Relaxed crystal structures

MgCrSi4O10 (P4/ncc), relaxed in r2SCAN+U:
{"group": "P4/ncc", "origin": 2, "cell": {"a": 7.235, "c": 14.729}, "sites": [["Mg", "4b", 0.75, 0.25, 0], ["Cr", "4c", 0.25, 0.25, 0.0693], ["Si", "16g", 0.0103, 0.5888, 0.1443], ["O", "8f", 0.5579, 0.4421, 0.25], ["O", "16g", 0.0002, 0.1909, 0.8757], ["O", "16g", 0.0178, 0.6648, 0.4253]]}

BiV5O10 (P1), relaxed in r2SCAN+U:
{"group": "P1", "cell": {"a": 9.852, "b": 9.835, "c": 10.271, "alpha": 118.68, "beta": 118.71, "gamma": 89.98}, "sites": [["Bi", "1a", 0, 0, 0], ["Bi", "1a", 0.1965, 0.202, 0.4147], ["Bi", "1a", 0.4178, 0.4291, 0.8575], ["Bi", "1a", 0.6216, 0.6424, 0.2739], ["V", "1a", 0.0409, 0.5759, 0.4357], ["V", "1a", 0.0493, 0.2483, 0.8344], ["V", "1a", 0.1652, 0.9928, 0.6426], ["V", "1a", 0.1813, 0.6639, 0.0384], ["V", "1a", 0.2412, 0.7699, 0.8326], ["V", "1a", 0.2537, 0.4449, 0.232], ["V", "1a", 0.3668, 0.1885, 0.0388], ["V", "1a", 0.3793, 0.8594, 0.4389], ["V", "1a", 0.4364, 0.9745, 0.2319], ["V", "1a", 0.4555, 0.6438, 0.6358], ["V", "1a", 0.5726, 0.3908, 0.4435], ["V", "1a", 0.5768, 0.0587, 0.8342], ["V", "1a", 0.6379, 0.1684, 0.6356], ["V", "1a", 0.6557, 0.8481, 0.0386], ["V", "1a", 0.7673, 0.5848, 0.8325], ["V", "1a", 0.7794, 0.2563, 0.2303], ["V", "1a", 0.8414, 0.3777, 0.0407], ["V", "1a", 0.8538, 0.051, 0.4417], ["V", "1a", 0.9648, 0.7868, 0.234], ["V", "1a", 0.9801, 0.4646, 0.6348], ["O", "1a", 0.0172, 0.6552, 0.6324], ["O", "1a", 0.0126, 0.3648, 0.4277], ["O", "1a", 0.0493, 0.7577, 0.4371], ["O", "1a", 0.0563, 0.0245, 0.4328], ["O", "1a", 0.0628, 0.45, 0.2346], ["O", "1a", 0.157, 0.2035, 0.0281], ["O", "1a", 0.1552, 0.7814, 0.2364], ["O", "1a", 0.1763, 0.4679, 0.0334], ["O", "1a", 0.2046, 0.8693, 0.0367], ["O", "1a", 0.2179, 0.5687, 0.8405], ["O", "1a", 0.2509, 0.9623, 0.8332], ["O", "1a", 0.2585, 0.2249, 0.8376], ["O", "1a", 0.2709, 0.6458, 0.6289], ["O", "1a", 0.3467, 0.9851, 0.6333], ["O", "1a", 0.3635, 0.4107, 0.4318], ["O", "1a", 0.3725, 0.6784, 0.4376], ["O", "1a", 0.3999, 0.06, 0.4285], ["O", "1a", 0.4231, 0.7741, 0.2456], ["O", "1a", 0.4497, 0.1598, 0.2435], ["O", "1a", 0.4618, 0.4232, 0.2403], ["O", "1a", 0.4644, 0.8503, 0.0386], ["O", "1a", 0.5582, 0.1824, 0.0387], ["O", "1a", 0.5622, 0.6138, 0.8388], ["O", "1a", 0.5693, 0.8763, 0.8344], ["O", "1a", 0.6017, 0.9767, 0.6368], ["O", "1a", 0.6071, 0.2664, 0.843], ["O", "1a", 0.6407, 0.3625, 0.6355], ["O", "1a", 0.649, 0.6149, 0.6366], ["O", "1a", 0.6698, 0.0537, 0.4337], ["O", "1a", 0.7476, 0.3782, 0.4306], ["O", "1a", 0.7658, 0.8161, 0.2442], ["O", "1a", 0.7773, 0.0796, 0.2402], ["O", "1a", 0.8089, 0.4641, 0.2401], ["O", "1a", 0.8112, 0.167, 0.0319], ["O", "1a", 0.8421, 0.555, 0.0329], ["O", "1a", 0.8556, 0.8183, 0.0341], ["O", "1a", 0.871, 0.2545, 0.8386], ["O", "1a", 0.9478, 0.5787, 0.8364], ["O", "1a", 0.9772, 0.2728, 0.6379], ["O", "1a", 0.9719, 0.0185, 0.6331]]}

Li2Mn3(BO3)3 (P-1), relaxed in r2SCAN+U:
{"group": "P-1", "cell": {"a": 5.79, "b": 8.052, "c": 8.914, "alpha": 111.8, "beta": 102.22, "gamma": 102.89}, "sites": [["Li", "2i", 0.0485, 0.3841, 0.2318], ["Li", "2i", 0.2534, 0.9524, 0.4422], ["Mn", "2i", 0.153, 0.4006, 0.882], ["Mn", "2i", 0.242, 0.01, 0.8156], ["Mn", "2i", 0.4251, 0.6883, 0.5759], ["B", "2i", 0.1124, 0.3462, 0.5221], ["B", "2i", 0.2133, 0.9445, 0.1055], ["B", "2i", 0.4253, 0.6959, 0.2347], ["O", "2i", 0.0567, 0.9072, 0.1972], ["O", "2i", 0.0955, 0.8151, 0.5532], ["O", "2i", 0.1264, 0.8639, 0.9324], ["O", "2i", 0.1788, 0.4781, 0.689], ["O", "2i", 0.2044, 0.5457, 0.141], ["O", "2i", 0.25, 0.3915, 0.4246], ["O", "2i", 0.4232, 0.2658, 0.86], ["O", "2i", 0.4596, 0.061, 0.1966], ["O", "2i", 0.4915, 0.8062, 0.4041]]}

Li2Mn3(BO3)3 (P1), relaxed in r2SCAN+U:
{"group": "P1", "cell": {"a": 8.276, "b": 8.042, "c": 3.209, "alpha": 94.22, "beta": 89.64, "gamma": 123.82}, "sites": [["Li", "1a", 0.973, 0.268, 0.54], ["Li", "1a", 0.7095, 0.6573, 0.5539], ["Mn", "1a", 0.6105, 0.9551, 0.0165], ["Mn", "1a", 0.0467, 0.6935, 0.0369], ["Mn", "1a", 0.361, 0.3169, 0.036], ["B", "1a", -0.0367, -0.0395, 0.0213], ["B", "1a", 0.6995, 0.3316, 0.5057], ["B", "1a", 0.3596, 0.6333, 0.671], ["O", "1a", 0.1515, 0.0252, -0.0413], ["O", "1a", 0.894, 0.0836, 0.0165], ["O", "1a", 0.8405, 0.7601, 0.0781], ["O", "1a", 0.6397, 0.1319, 0.491], ["O", "1a", 0.8985, 0.4764, 0.506], ["O", "1a", 0.5629, 0.3768, 0.531], ["O", "1a", 0.5539, 0.7577, 0.5655], ["O", "1a", 0.312, 0.7431, 0.9353], ["O", "1a", 0.2559, 0.4332, 0.5715]]}

Li2Mn3(BO3)3 (P1), relaxed in r2SCAN+U:
{"group": "P1", "cell": {"a": 8.168, "b": 7.995, "c": 3.133, "alpha": 89.52, "beta": 96.89, "gamma": 120.86}, "sites": [["Li", "1a", 0.973, 0.268, 0.54], ["Li", "1a", 0.6988, 0.6596, 0.5215], ["Mn", "1a", 0.6192, 0.9635, -0.047], ["Mn", "1a", 0.0643, 0.7172, -0.1316], ["Mn", "1a", 0.3591, 0.3111, 0.0179], ["B", "1a", -0.0114, -0.0363, 0.023], ["B", "1a", 0.6999, 0.3298, 0.5917], ["B", "1a", 0.3301, 0.6227, 0.469], ["O", "1a", 0.1648, 0.0084, -0.0915], ["O", "1a", 0.9225, 0.0851, 0.0338], ["O", "1a", 0.877, 0.763, 0.0874], ["O", "1a", 0.6444, 0.1442, 0.4547], ["O", "1a", 0.891, 0.4477, 0.7606], ["O", "1a", 0.5678, 0.389, 0.5659], ["O", "1a", 0.5197, 0.7399, 0.4033], ["O", "1a", 0.226, 0.7181, 0.4729], ["O", "1a", 0.2508, 0.4285, 0.5249]]}
